Relaxed structures: P42/mnm GeO2(101) on R-3c Ga2O3(10-11)

2 cells of GeO2(101) on 2 of Ga2O3(10-11), with [10-1] along [1-10-1]; the film is strained by +4.5% and −3.0% in the plane and −0.2% along its normal. The learned potential PET-MAD placed the film on the substrate, for up to three pairs of terminations. DFT then relaxed up to 6 Å on each side of the interface, with the rest of the substrate held and the rest of the film rigid, and the same atoms of each slab alone.

The strained slab of P42/mnm GeO2(101) alone (32 Ge and 64 O atoms), relaxed in r2SCAN+rVV10:
96
Lattice="2.4927 4.6996 0 -7.4782 4.6996 0 0 0 32" pbc="T T F"
O -2.279 3.562 6.735
O -6.02 5.911 6.732
O -1.634 6.305 6.694
O -5.377 8.655 6.695
Ge -1.322 4.771 7.527
Ge -5.065 7.12 7.528
Ge -0.063 0.71 7.643
Ge -3.8 3.059 7.644
O 0.326 5.099 8.224
O -3.417 7.447 8.227
O -0.419 2.342 8.31
O -4.149 4.693 8.31
O -3.324 2.59 9.325
O -1.806 4.82 9.279
O -7.068 4.938 9.324
O -5.543 7.172 9.282
Ge 0.267 2.077 10.001
Ge -3.471 4.427 10.003
Ge -0.275 5.549 9.989
Ge -4.013 7.901 9.992
O 0.227 3.863 10.722
O -3.513 6.213 10.723
O -1.372 1.745 10.766
O -5.108 4.094 10.769
O -1.045 6.118 11.649
O -2.695 4.053 11.66
O -6.429 6.404 11.657
O -4.784 8.466 11.651
Ge -2.118 2.307 12.395
Ge 0.998 3.483 12.397
Ge -5.857 4.657 12.395
Ge -2.741 5.833 12.397
O -0.689 3.215 13.127
O 1 5.277 13.12
O -4.428 5.564 13.127
O -2.739 7.627 13.12
O -2.801 2.808 14.066
O -6.54 5.157 14.066
O -1.996 5.444 14.073
O -5.735 7.794 14.073
Ge -1.372 3.714 14.797
Ge 1.744 4.89 14.799
Ge -5.111 6.064 14.797
Ge -1.995 7.239 14.799
O -0.747 1.984 15.523
O -4.486 4.334 15.523
O 0.057 4.621 15.529
O -3.682 6.971 15.529
O -2.055 4.214 16.468
O -5.794 6.564 16.468
O -1.25 6.851 16.476
O -4.989 9.2 16.476
Ge -0.002 1.597 17.201
Ge -3.742 3.946 17.201
Ge -0.625 5.12 17.2
Ge -4.364 7.47 17.2
O -1.69 1.328 17.931
O -0.001 3.391 17.925
O -5.429 3.678 17.931
O -3.74 5.74 17.925
O -2.996 3.558 18.878
O -1.309 5.62 18.87
O -6.735 5.907 18.878
O -5.048 7.97 18.87
Ge -2.372 1.827 19.602
Ge 0.744 3.003 19.603
Ge -6.111 4.177 19.602
Ge -2.995 5.353 19.603
O -0.953 2.716 20.348
O 0.7 4.78 20.337
O -4.692 5.066 20.348
O -3.039 7.13 20.337
O -3.118 2.386 21.231
O -6.857 4.736 21.231
O -2.225 4.966 21.274
O -5.965 7.316 21.274
Ge -1.721 3.276 22.012
Ge 1.474 4.4 21.997
Ge -5.46 5.626 22.012
Ge -2.265 6.75 21.997
O -1.154 1.536 22.677
O -4.893 3.886 22.677
O -0.194 4.015 22.719
O -3.933 6.365 22.719
O 2.151 4.131 23.686
O -1.588 6.481 23.686
O -2.313 3.724 23.772
O -6.052 6.074 23.772
Ge -0.698 1.056 24.362
Ge -4.437 3.405 24.362
Ge -0.667 4.038 24.475
Ge -4.407 6.388 24.475
O -0.359 2.505 25.314
O -4.098 4.855 25.314
O 0.281 5.25 25.277
O -3.458 7.599 25.277
